Relaxed structures from a DFT study of an O vacancy holding one H in amorphous In-Ga-Zn oxide (In:Ga:Zn = 3:2:1)

They can include metastable forms and reference structures, such as a clean host or a free molecule. Learned potentials proposed many of the starting structures, and made any amorphous part.

A periodic cell (Ga24HIn36O101Zn12, charge +1), relaxed in r2SCAN:
174
Lattice="12.9878 0 0 0 12.9878 0 0 0 12.9878" pbc="T T T"
O 10.198 11.425 0.097
O 0.645 11.771 0.082
In 0.281 4.425 0.162
O 9.004 9.131 0.409
Ga 10.306 0.277 0.461
O 0.609 2.421 0.772
Ga 4.237 4.537 0.834
O 12.352 9.44 0.768
O 2.918 5.832 0.891
In 2.661 11.907 0.856
Ga 0.464 8.008 0.987
O 5.474 0.501 1.142
In 7.38 1.421 1.188
O 10.592 6.775 1.311
O 5.634 5.582 1.364
O 6.608 8.121 1.412
O 7.52 3.539 1.476
O 11.567 4.038 1.516
O 0.161 6.209 1.505
In 8.64 7.444 1.643
In 5.953 10.147 1.606
Ga 12.497 11.175 1.557
O 9.603 1.482 1.772
Zn 9.349 10.442 1.8
O 11.715 12.93 1.881
O 4.114 3.064 2.043
O 4.019 10.914 2.092
In 11.809 2.12 2.221
O 7.645 11.249 2.175
In 2.043 2.371 2.253
Ga 11.523 5.635 2.396
O 1.646 8.275 2.377
O 2.779 0.428 2.644
H 4.679 3.256 2.822
In 2.056 6.266 2.824
O 10.964 10.591 2.806
O 0.927 10.961 2.806
O 1.598 4.254 3.026
In 5.593 7.127 2.992
In 4.848 0.409 3.102
Ga 6.999 4.384 3.053
O 7.575 6.183 3.208
O 6.976 1.112 3.504
O 0.463 1.706 3.543
O 8.957 8.383 3.485
Zn 9.087 1.721 3.623
O 5.366 9.213 3.634
Zn 10.872 12.314 3.694
Ga 0.912 9.3 3.832
O 12.387 8.105 3.947
Ga 3.87 10.432 3.909
O 3.958 6.313 3.997
In 1.312 12.698 4.029
In 7.501 11.976 4.102
O 10.877 2.533 4.222
O 8.314 3.491 4.213
O 10.954 5.518 4.16
O 5.407 11.78 4.344
In 10.681 9.135 4.352
O 9.264 12.972 4.535
Zn 4.683 4.492 4.571
O 2.675 9.124 4.636
Ga 8.308 7.178 4.787
Ga 9.978 4.073 4.906
Zn 1.266 4.323 4.914
O 12.382 12.645 4.879
O 4.697 1.449 4.969
O 1.28 6.318 4.993
O 2.936 11.7 5.026
In 6.681 2.378 5.346
Zn 12.331 6.704 5.285
O 6.506 7.585 5.393
Ga 6.145 9.403 5.375
O 7.668 10.377 5.437
In 12.393 1.739 5.529
O 3.066 3.734 5.519
O 0.322 10.126 5.507
O 10.522 10.726 5.677
Ga 3.163 1.9 5.818
In 2.931 7.352 5.795
O 1.563 0.997 5.881
O 8.248 5.67 5.934
O 9.524 8.009 6.043
O 0.057 3.64 6.199
Ga 12.109 11.393 6.262
Zn 4.63 12.144 6.28
O 5.665 3.919 6.42
Zn 9.247 0.222 6.488
O 4.904 10.098 6.51
O 8.226 1.886 6.648
In 2.034 10.511 6.605
In 6.253 5.934 6.724
O 10.277 3.814 6.753
O 11.105 0.617 6.88
O 4.115 6.148 6.991
O 11.569 6.302 7.01
In 9.067 9.852 6.978
Ga 11.924 4.536 7.326
O 2.535 8.68 7.413
O 5.868 0.046 7.502
In 9.498 6.26 7.512
In 3.665 4.176 7.574
O 3.389 1.91 7.676
O 0.248 11.688 7.721
O 8.808 11.863 7.822
O 3.087 11.932 7.858
In 1.64 0.468 7.979
Ga 8.924 2.95 8
Zn 4.364 9.594 8.239
O 0.039 1.771 8.348
O 7.402 9.543 8.376
O 10.701 10.007 8.393
Ga 11.367 0.947 8.641
O 8.533 4.642 8.607
In 6.813 11.609 8.69
In 5.222 1.596 8.785
O 6.269 6.251 8.777
O 2.056 4.15 8.97
O 7.217 2.33 9.231
O 12.138 4.421 9.151
O 9.409 7.522 9.152
Zn 1.81 8.433 9.222
O 10.086 2.106 9.327
Ga 0.543 3.22 9.356
O 4.77 3.7 9.353
O 0.21 7.417 9.394
Ga 9.778 11.361 9.415
In 11.395 8.401 9.521
Ga 12.983 11.376 9.639
In 6.789 4.389 9.741
O 3.89 8.458 9.723
O 5.063 10.866 9.672
O 11.298 12.43 9.693
Ga 8.062 8.595 9.823
O 1.628 10.302 9.813
Ga 5.092 7.099 9.852
O 1.167 12.887 10.15
In 3.171 11.92 10.154
O 8.105 12.351 10.272
O 4.378 0.674 10.43
Zn 12.914 5.883 10.469
In 3.142 4.303 10.743
O 9.131 9.97 10.68
O 6.54 8.053 10.829
O 12.227 10.069 10.802
In 8.066 1.419 10.942
O 4.007 6.156 11.03
O 0.214 2.74 11.081
In 10.993 3.016 11.177
In 4.832 9.662 11.444
O 11 7.601 11.497
O 1.435 5.344 11.637
O 8.974 3.252 11.658
O 6.458 4.996 11.677
O 11.552 4.97 11.842
Zn 1.169 10.02 11.796
O 3.159 10.851 12.027
In 0.602 0.875 12.139
O 6.568 2.204 12.235
In 8.168 11.233 12.19
O 11.396 1.241 12.308
In 10.805 9.511 12.323
In 4.597 1.436 12.4
Ga 2.91 6.995 12.39
O 1.46 8.14 12.403
O 3.782 3.409 12.455
Ga 10.347 6.226 12.507
O 6.254 10.654 12.602
O 8.476 0.3 12.738
Ga 7.747 4.162 12.732
In 6.213 6.872 12.675
O 2.658 0.721 12.797
O 4.429 8.076 12.758
O 8.514 5.986 12.91

A periodic cell (Ga24HIn36O101Zn12, charge +1), relaxed in HSE06:
174
Lattice="12.9878 0 0 0 12.9878 0 0 0 12.9878" pbc="T T T"
In 0.239 4.39 0.12
O 10.141 11.42 0.086
O 0.68 11.768 0.118
O 9.045 9.079 0.435
Ga 10.282 0.262 0.47
O 0.627 2.409 0.764
Ga 4.237 4.569 0.81
O 12.364 9.438 0.76
In 2.704 11.933 0.833
O 2.927 5.873 0.88
Ga 0.464 7.99 0.986
O 5.462 0.561 1.161
In 7.376 1.442 1.19
O 5.633 5.613 1.319
O 10.575 6.709 1.312
O 6.636 8.118 1.431
O 7.516 3.551 1.474
O 11.583 3.987 1.502
O 0.155 6.186 1.476
In 5.962 10.127 1.601
Ga 12.514 11.16 1.581
In 8.658 7.421 1.673
O 9.586 1.459 1.774
Zn 9.334 10.432 1.787
O 11.697 12.899 1.886
O 4.077 3.117 2.029
O 4.025 10.904 2.066
In 11.819 2.076 2.202
O 7.632 11.229 2.19
In 2.035 2.372 2.259
Ga 11.539 5.584 2.37
O 1.618 8.241 2.396
O 2.794 0.437 2.646
H 4.689 3.251 2.775
In 2.049 6.242 2.814
O 10.947 10.572 2.808
O 0.906 10.943 2.852
O 1.59 4.244 3.037
In 5.593 7.115 2.972
In 4.858 0.424 3.116
Ga 7.027 4.371 3.073
O 7.557 6.179 3.227
O 6.986 1.118 3.519
O 0.464 1.666 3.525
O 8.953 8.353 3.505
Zn 9.089 1.695 3.626
O 5.361 9.211 3.619
Zn 10.887 12.279 3.73
Ga 0.911 9.282 3.851
Ga 3.872 10.431 3.882
O 3.955 6.313 3.965
O 12.373 8.123 3.981
In 1.327 12.691 4.027
O 11.005 5.469 4.138
In 7.501 11.976 4.095
O 10.899 2.485 4.197
O 8.354 3.495 4.217
In 10.658 9.124 4.35
O 5.412 11.785 4.328
O 9.262 12.947 4.543
Zn 4.659 4.497 4.58
O 2.69 9.116 4.625
Ga 8.269 7.189 4.817
Ga 10.042 4.029 4.875
Zn 1.274 4.328 4.931
O 12.407 12.615 4.91
O 4.709 1.458 4.971
O 1.285 6.319 4.989
O 2.948 11.692 5.009
In 6.69 2.412 5.343
Zn 12.329 6.693 5.279
O 6.473 7.603 5.402
Ga 6.135 9.419 5.359
O 7.659 10.387 5.436
In 12.409 1.716 5.515
O 3.058 3.72 5.54
O 0.371 10.086 5.552
O 10.554 10.698 5.687
Ga 3.177 1.894 5.829
In 2.925 7.351 5.78
O 1.58 0.991 5.873
O 8.192 5.71 5.982
O 9.499 8.022 6.055
O 0.023 3.627 6.167
Ga 12.152 11.332 6.264
Zn 4.658 12.143 6.274
O 5.657 3.934 6.412
Zn 9.251 0.247 6.492
O 4.901 10.107 6.504
In 2.094 10.498 6.588
O 8.199 1.898 6.665
O 10.263 3.826 6.731
In 6.216 5.953 6.73
O 11.09 0.706 6.871
O 4.087 6.125 6.951
O 11.543 6.286 6.993
In 9.065 9.867 6.973
Ga 11.914 4.527 7.309
O 2.562 8.674 7.409
O 5.855 0.045 7.532
In 9.485 6.266 7.514
In 3.662 4.167 7.581
O 3.395 1.894 7.681
O 0.235 11.695 7.737
O 8.819 11.869 7.822
O 3.07 11.924 7.864
In 1.633 0.452 7.964
Ga 8.941 2.966 7.988
Zn 4.392 9.604 8.247
O 0.066 1.761 8.355
O 7.414 9.571 8.382
O 10.687 9.998 8.401
Ga 11.379 0.968 8.63
O 8.528 4.642 8.61
In 6.829 11.628 8.692
In 5.207 1.597 8.802
O 6.218 6.246 8.777
O 2.064 4.12 8.977
O 12.168 4.426 9.116
O 7.185 2.335 9.25
O 9.409 7.526 9.152
Zn 1.801 8.454 9.205
O 10.103 2.132 9.318
Ga 0.541 3.212 9.369
O 4.755 3.712 9.351
O 0.19 7.442 9.401
Ga 9.79 11.366 9.404
In 11.383 8.414 9.541
Ga 12.981 11.386 9.646
In 6.773 4.393 9.716
O 3.922 8.478 9.734
O 5.075 10.892 9.67
O 11.295 12.446 9.674
Ga 8.079 8.615 9.816
O 1.62 10.307 9.838
Ga 5.103 7.112 9.895
In 3.169 11.93 10.155
O 1.171 12.881 10.163
O 8.094 12.382 10.264
O 4.385 0.674 10.446
Zn 12.902 5.869 10.431
In 3.127 4.35 10.745
O 9.123 9.997 10.681
O 6.569 8.057 10.826
O 12.207 10.088 10.812
In 8.021 1.435 10.951
O 0.148 2.695 11.067
O 3.978 6.197 11.059
In 10.961 2.981 11.2
In 4.863 9.701 11.429
O 10.981 7.609 11.504
O 6.471 5.023 11.642
O 1.369 5.26 11.602
O 8.955 3.233 11.67
O 11.497 4.947 11.827
Zn 1.169 10.034 11.812
O 3.191 10.872 12.017
In 0.601 0.869 12.143
In 8.159 11.275 12.157
O 11.393 1.225 12.345
O 6.552 2.23 12.252
In 10.799 9.513 12.337
In 4.585 1.472 12.401
O 3.794 3.442 12.431
Ga 2.994 7.089 12.447
O 1.499 8.154 12.43
Ga 10.323 6.224 12.495
O 6.285 10.648 12.608
O 8.453 0.32 12.734
Ga 7.717 4.158 12.72
In 6.289 6.892 12.674
O 2.662 0.732 12.784
O 4.513 8.129 12.759
O 8.489 5.995 12.912

A periodic cell (Ga24HIn36O101Zn12, charge +1), relaxed in r2SCAN:
174
Lattice="12.9878 0 0 0 12.9878 0 0 0 12.9878" pbc="T T T"
In 0.299 4.401 0.149
O 10.201 11.443 0.092
O 0.618 11.795 0.078
O 9.014 9.133 0.387
Ga 10.284 0.294 0.469
O 12.333 9.454 0.739
O 0.654 2.414 0.801
In 2.634 11.888 0.846
O 2.895 5.819 0.893
Ga 0.435 8.019 0.947
In 7.418 1.49 1.034
Ga 4.213 4.49 0.973
O 5.525 0.64 1.221
O 5.595 5.63 1.329
O 10.586 6.773 1.339
O 0.136 6.216 1.429
O 6.612 8.13 1.377
O 7.45 3.577 1.47
O 11.541 4.005 1.487
Ga 12.477 11.185 1.537
In 8.633 7.46 1.64
In 5.935 10.142 1.565
O 9.444 1.381 1.805
Zn 9.344 10.456 1.767
O 11.707 12.982 1.878
O 3.968 10.813 1.996
O 7.631 11.263 2.104
In 11.889 2.126 2.245
In 2.092 2.444 2.293
O 1.606 8.284 2.344
O 4.018 3.272 2.384
Ga 11.556 5.61 2.373
O 2.815 0.437 2.616
In 1.993 6.279 2.791
O 10.96 10.618 2.777
O 0.914 10.97 2.781
O 1.384 4.311 3.032
In 5.583 7.12 2.956
In 4.86 0.579 3.158
Ga 7.084 4.344 3.188
O 7.569 6.203 3.217
O 8.919 8.424 3.478
O 0.539 1.709 3.572
O 5.366 9.21 3.598
Zn 8.991 1.728 3.674
Zn 10.883 12.353 3.657
Ga 0.916 9.306 3.811
Ga 3.864 10.451 3.83
O 6.918 1.097 3.854
O 3.902 6.303 3.891
O 12.379 8.124 3.927
Zn 4.535 4.327 3.973
In 7.492 11.949 4.039
In 1.326 12.706 3.992
O 8.483 3.555 4.144
O 10.943 2.454 4.212
O 11.081 5.49 4.157
O 5.368 11.768 4.223
In 10.667 9.148 4.309
O 9.271 12.938 4.498
O 2.7 9.12 4.588
Ga 10.11 4.035 4.844
Ga 8.252 7.204 4.782
Zn 1.273 4.367 4.935
O 12.393 12.628 4.855
O 1.282 6.349 5.023
O 2.898 11.674 4.986
O 4.556 1.23 5.18
Zn 12.34 6.748 5.289
Ga 6.12 9.451 5.336
O 6.452 7.629 5.4
O 7.666 10.392 5.413
In 12.439 1.731 5.549
O 3.125 3.736 5.482
O 0.345 10.092 5.507
H 5.568 3.849 5.701
In 2.982 7.339 5.715
O 10.536 10.71 5.678
O 1.508 0.967 5.935
In 6.57 1.709 5.872
Ga 3.05 1.937 5.878
O 8.152 5.708 5.972
O 9.517 7.989 6.01
Ga 12.14 11.369 6.228
Zn 4.534 12.212 6.197
O 0.12 3.639 6.255
Zn 9.394 0.122 6.429
O 4.966 10.218 6.526
O 5.797 3.655 6.644
In 2.056 10.501 6.594
O 8.442 1.834 6.668
O 10.328 3.877 6.724
In 6.213 5.951 6.702
O 11.186 0.615 6.909
O 4.13 6.085 6.937
O 11.582 6.346 7.021
In 9.065 9.823 6.953
Ga 11.976 4.586 7.335
O 5.902 0.202 7.403
O 2.62 8.664 7.363
In 9.494 6.252 7.487
In 3.571 4.194 7.609
O 3.309 1.97 7.738
O 0.249 11.663 7.712
O 8.798 11.842 7.769
O 3.093 11.979 7.821
In 1.594 0.457 8.021
Ga 9.027 2.989 7.967
Zn 4.4 9.589 8.204
O 0.035 1.794 8.421
O 7.4 9.542 8.357
O 10.687 9.995 8.386
O 8.584 4.636 8.627
In 6.799 11.623 8.599
Ga 11.372 0.955 8.68
O 6.26 6.228 8.761
In 5.145 1.656 8.861
O 2.041 4.208 9.046
O 9.405 7.523 9.133
O 7.171 2.343 9.167
O 12.141 4.453 9.162
Zn 1.842 8.42 9.163
O 10.084 2.115 9.362
Ga 0.537 3.252 9.409
O 4.745 3.748 9.373
O 0.234 7.423 9.373
Ga 9.751 11.356 9.383
In 11.402 8.382 9.492
O 5.07 10.905 9.615
Ga 12.963 11.356 9.617
In 6.816 4.386 9.739
O 3.921 8.463 9.691
O 1.635 10.288 9.745
O 11.272 12.415 9.691
Ga 8.065 8.6 9.809
Ga 5.11 7.095 9.853
In 3.144 11.902 10.128
O 8.077 12.342 10.193
O 1.133 12.859 10.155
O 4.309 0.665 10.423
Zn 12.941 5.908 10.478
O 9.126 9.979 10.67
In 8.079 1.428 10.841
In 3.175 4.314 10.822
O 6.54 8.063 10.815
O 12.247 10.054 10.783
O 0.21 2.762 11.132
O 4.035 6.178 11.06
In 10.974 3.038 11.231
In 4.836 9.681 11.407
O 11.027 7.614 11.484
O 1.448 5.345 11.642
O 8.946 3.258 11.688
O 6.492 5.007 11.666
Zn 1.183 9.989 11.739
O 11.562 4.988 11.849
O 3.131 10.833 11.983
O 6.524 2.12 12.108
In 0.596 0.875 12.16
In 8.16 11.259 12.152
In 10.796 9.533 12.29
O 11.396 1.277 12.351
In 4.581 1.414 12.409
Ga 2.918 7.005 12.421
O 1.454 8.132 12.377
O 3.793 3.391 12.545
Ga 10.381 6.259 12.521
O 8.521 0.323 12.614
O 6.237 10.703 12.564
In 6.157 6.875 12.662
O 2.666 0.674 12.754
Ga 7.795 4.263 12.765
O 4.414 8.126 12.754
O 8.544 6.03 12.897

A periodic cell (Ga24HIn36O101Zn12, charge +1), relaxed in HSE06:
174
Lattice="12.9878 0 0 0 12.9878 0 0 0 12.9878" pbc="T T T"
In 0.253 4.37 0.106
O 10.139 11.443 0.088
O 0.642 11.805 0.117
O 9.067 9.075 0.425
Ga 10.248 0.289 0.49
O 12.355 9.457 0.729
O 0.678 2.409 0.791
In 2.669 11.907 0.832
Ga 4.212 4.527 0.938
O 2.906 5.869 0.869
Ga 0.441 8.004 0.941
In 7.395 1.508 1.017
O 5.508 0.685 1.242
O 5.595 5.665 1.278
O 10.566 6.695 1.338
O 0.131 6.196 1.397
O 6.649 8.131 1.398
O 7.443 3.59 1.462
O 11.559 3.952 1.473
In 5.946 10.122 1.562
Ga 12.491 11.175 1.564
In 8.656 7.437 1.68
O 9.357 1.312 1.82
Zn 9.326 10.448 1.758
O 11.685 12.972 1.89
O 3.979 10.808 1.981
O 7.616 11.236 2.137
In 11.942 2.093 2.235
In 2.108 2.443 2.282
O 3.995 3.319 2.343
Ga 11.575 5.56 2.346
O 1.581 8.253 2.36
O 2.835 0.439 2.624
In 1.993 6.256 2.772
O 10.95 10.611 2.775
O 0.902 10.957 2.816
In 5.587 7.104 2.932
O 1.385 4.302 3.024
In 4.875 0.552 3.179
Ga 7.1 4.335 3.205
O 7.555 6.205 3.236
O 8.933 8.396 3.505
O 0.57 1.685 3.561
O 5.361 9.191 3.589
Zn 8.982 1.711 3.683
Zn 10.891 12.336 3.681
Ga 0.917 9.293 3.826
Ga 3.869 10.437 3.813
O 6.91 1.076 3.921
O 3.9 6.309 3.859
Zn 4.522 4.329 3.953
O 12.37 8.146 3.959
In 7.499 11.947 4.049
In 1.345 12.697 3.994
O 8.525 3.56 4.124
O 11.133 5.445 4.13
O 10.97 2.416 4.179
O 5.375 11.745 4.215
In 10.657 9.15 4.311
O 9.274 12.922 4.516
O 2.708 9.108 4.582
Ga 10.16 4.002 4.811
Ga 8.228 7.213 4.812
Zn 1.29 4.362 4.93
O 12.415 12.611 4.87
O 1.292 6.343 5.013
O 2.906 11.658 4.971
O 4.55 1.201 5.193
Zn 12.346 6.73 5.273
Ga 6.113 9.461 5.323
O 6.443 7.647 5.426
O 7.659 10.397 5.419
In 12.454 1.714 5.535
O 3.125 3.713 5.488
O 0.384 10.074 5.538
H 5.612 3.852 5.691
In 2.981 7.329 5.699
O 10.565 10.687 5.691
O 1.515 0.957 5.935
In 6.552 1.697 5.916
Ga 3.055 1.923 5.889
O 8.125 5.73 6.004
O 9.494 8.001 6.034
O 0.101 3.627 6.218
Ga 12.174 11.337 6.228
Zn 4.541 12.207 6.193
Zn 9.405 0.15 6.441
O 4.95 10.215 6.511
O 5.798 3.65 6.632
In 2.104 10.481 6.574
O 8.416 1.835 6.706
O 10.335 3.862 6.694
In 6.193 5.968 6.708
O 11.186 0.677 6.905
O 4.117 6.055 6.891
O 11.557 6.322 6.994
In 9.065 9.838 6.952
Ga 11.976 4.574 7.309
O 5.889 0.206 7.429
O 2.636 8.65 7.358
In 9.489 6.27 7.49
In 3.566 4.184 7.605
O 3.31 1.956 7.742
O 0.23 11.67 7.729
O 8.807 11.848 7.767
O 3.071 11.963 7.823
Ga 9.069 3.012 7.944
In 1.581 0.437 8.011
Zn 4.426 9.604 8.21
O 0.061 1.787 8.428
O 7.41 9.575 8.366
O 10.669 9.99 8.403
O 8.576 4.636 8.613
In 6.814 11.647 8.599
Ga 11.386 0.976 8.676
O 6.215 6.229 8.759
In 5.111 1.663 8.889
O 2.045 4.18 9.04
O 12.168 4.459 9.123
O 9.407 7.528 9.14
Zn 1.829 8.439 9.146
O 7.112 2.346 9.195
O 10.101 2.142 9.354
Ga 0.532 3.247 9.424
O 4.723 3.768 9.365
O 0.209 7.451 9.379
Ga 9.758 11.367 9.376
In 11.389 8.403 9.52
O 5.082 10.941 9.612
Ga 12.956 11.366 9.627
In 6.799 4.393 9.708
O 3.955 8.493 9.701
O 11.267 12.434 9.68
Ga 8.082 8.625 9.804
O 1.625 10.292 9.771
Ga 5.12 7.113 9.888
In 3.136 11.908 10.127
O 8.069 12.372 10.177
O 1.133 12.853 10.167
O 4.294 0.665 10.442
Zn 12.922 5.894 10.435
O 9.12 10.006 10.678
In 8.031 1.45 10.841
In 3.156 4.368 10.815
O 6.569 8.07 10.808
O 12.229 10.076 10.8
O 0.133 2.71 11.116
O 3.997 6.228 11.073
In 10.934 3.002 11.261
In 4.87 9.728 11.39
O 11.012 7.625 11.496
O 6.5 5.037 11.626
O 1.371 5.251 11.596
O 8.915 3.25 11.691
O 11.498 4.965 11.833
Zn 1.182 10 11.753
O 3.159 10.854 11.978
O 6.494 2.133 12.121
In 8.154 11.311 12.113
In 0.59 0.869 12.17
In 10.792 9.539 12.312
O 11.384 1.274 12.41
In 4.556 1.45 12.416
O 1.501 8.149 12.401
O 3.797 3.428 12.511
Ga 10.352 6.259 12.508
Ga 3.015 7.11 12.475
O 8.503 0.352 12.586
O 6.275 10.697 12.571
In 6.254 6.908 12.659
O 2.662 0.69 12.764
Ga 7.762 4.268 12.752
O 4.512 8.184 12.752
O 8.511 6.046 12.897

A periodic cell (Ga24HIn36O101Zn12, charge +1), relaxed in r2SCAN:
174
Lattice="12.9878 0 0 0 12.9878 0 0 0 12.9878" pbc="T T T"
O 10.177 11.427 0.043
O 0.676 11.743 0.059
In 0.269 4.356 0.178
Ga 10.337 0.269 0.419
O 8.999 9.138 0.386
O 12.344 9.43 0.741
O 0.685 2.401 0.835
In 2.711 11.893 0.816
O 3.179 5.874 1.031
Ga 0.458 8.004 0.959
Ga 4.311 4.394 1.136
O 5.448 0.61 1.163
In 7.411 1.375 1.181
O 7.871 3.477 1.32
O 10.595 6.744 1.317
O 6.594 8.008 1.425
O 0.189 6.192 1.531
Ga 12.534 11.167 1.538
O 11.604 4.032 1.578
In 5.921 10.087 1.587
In 8.69 7.514 1.658
O 9.614 1.369 1.835
Zn 9.335 10.486 1.762
O 11.749 12.92 1.808
O 5.815 5.24 1.852
O 3.954 10.71 2.003
O 7.609 11.244 2.113
In 11.733 2.099 2.243
In 2.035 2.381 2.394
Ga 11.527 5.64 2.44
O 1.606 8.335 2.362
O 2.729 0.322 2.488
O 4.14 3.127 2.519
Ga 7.384 4.507 2.704
In 2.028 6.379 2.834
O 10.953 10.612 2.754
O 0.895 10.971 2.833
In 4.763 0.712 3.14
In 5.641 7.106 3.099
O 1.766 4.347 3.223
O 7.75 6.229 3.218
O 6.954 1.175 3.487
O 8.975 8.462 3.504
O 0.341 1.753 3.562
O 5.387 9.205 3.644
Zn 10.826 12.344 3.616
Zn 9.016 1.731 3.677
Ga 0.908 9.334 3.854
Ga 3.865 10.473 3.862
Zn 3.749 4.309 4.038
O 3.95 6.293 4.015
O 12.378 8.111 3.965
In 7.412 11.988 4.037
In 1.292 12.74 4.019
H 2.73 1.947 4.155
O 8.11 3.556 4.164
O 10.886 5.553 4.187
O 5.323 11.858 4.17
O 10.725 2.603 4.276
In 10.714 9.211 4.333
O 9.205 12.935 4.505
O 2.686 9.132 4.625
Ga 8.4 7.197 4.798
O 12.321 12.658 4.805
Ga 9.82 4.159 4.981
O 1.246 6.405 5.045
O 2.911 11.731 5.005
Zn 1.153 4.441 5.074
O 4.774 1.359 5.207
O 6.539 7.538 5.341
Zn 12.272 6.765 5.353
Ga 6.146 9.385 5.384
O 7.638 10.406 5.413
In 12.324 1.748 5.526
In 6.643 2.325 5.464
O 0.299 10.162 5.507
O 2.943 3.819 5.729
O 10.515 10.753 5.683
Ga 3.038 1.923 5.754
In 2.937 7.379 5.842
O 8.331 5.627 5.887
O 1.416 0.948 5.972
O 9.54 8.008 6.077
Zn 4.636 12.24 6.186
O 12.966 3.627 6.269
Ga 12.095 11.472 6.251
Zn 9.26 0.177 6.454
O 4.907 10.145 6.469
O 8.317 1.894 6.588
O 5.728 3.851 6.568
In 6.213 5.864 6.639
In 2.017 10.564 6.596
O 10.241 3.825 6.802
O 11.134 0.53 6.887
In 9.061 9.872 6.949
O 4.122 6.202 7.077
O 11.556 6.302 7.081
Ga 11.872 4.526 7.411
O 2.517 8.734 7.411
O 5.918 0.039 7.463
In 3.694 4.186 7.642
In 9.467 6.255 7.551
O 3.348 1.904 7.658
O 0.241 11.672 7.733
O 8.823 11.862 7.827
O 3.105 11.925 7.881
In 1.639 0.467 8.012
Ga 8.907 2.932 8.017
Zn 4.316 9.707 8.215
O 7.411 9.538 8.337
O 0.02 1.771 8.434
O 10.685 9.96 8.39
Ga 11.374 0.901 8.65
O 8.545 4.635 8.64
In 5.211 1.583 8.705
O 6.292 6.232 8.716
In 6.814 11.603 8.672
O 2.098 4.149 9.092
O 7.226 2.326 9.171
O 12.133 4.389 9.236
O 9.422 7.492 9.195
Zn 1.841 8.436 9.229
O 10.077 2.054 9.309
Ga 0.584 3.214 9.404
O 4.772 3.653 9.425
O 0.256 7.385 9.43
Ga 9.793 11.328 9.404
In 11.425 8.361 9.504
Ga 0.015 11.352 9.643
In 6.767 4.387 9.701
Ga 5.066 7.081 9.746
O 3.914 8.479 9.673
O 5.08 10.885 9.674
O 11.301 12.395 9.714
Ga 8.077 8.602 9.785
O 1.647 10.299 9.829
In 3.186 11.96 10.208
O 1.165 12.878 10.154
O 8.096 12.347 10.259
O 4.486 0.664 10.401
Zn 0.013 5.899 10.567
O 9.121 9.968 10.671
O 6.553 8.042 10.754
O 12.24 10.029 10.78
In 8.106 1.415 10.874
In 3.209 4.255 10.871
O 3.983 6.156 10.941
In 11.04 3.048 11.091
O 0.281 2.785 11.158
In 4.846 9.62 11.397
O 9.011 3.289 11.493
O 11.031 7.591 11.506
O 6.419 5.007 11.684
O 1.521 5.348 11.783
Zn 1.215 9.985 11.793
O 11.582 4.971 11.883
O 3.193 10.793 12.01
In 0.631 0.87 12.159
O 6.638 2.252 12.208
In 8.149 11.249 12.162
O 11.415 1.292 12.3
In 10.804 9.52 12.288
In 4.646 1.439 12.36
Ga 2.975 6.918 12.426
O 1.53 8.1 12.428
Ga 10.348 6.227 12.504
O 2.719 0.623 12.584
O 3.869 3.404 12.639
Ga 7.764 4.094 12.582
In 6.348 6.912 12.584
O 6.265 10.594 12.587
O 8.502 0.327 12.699
O 4.518 8.003 12.715
O 8.498 6.004 12.88
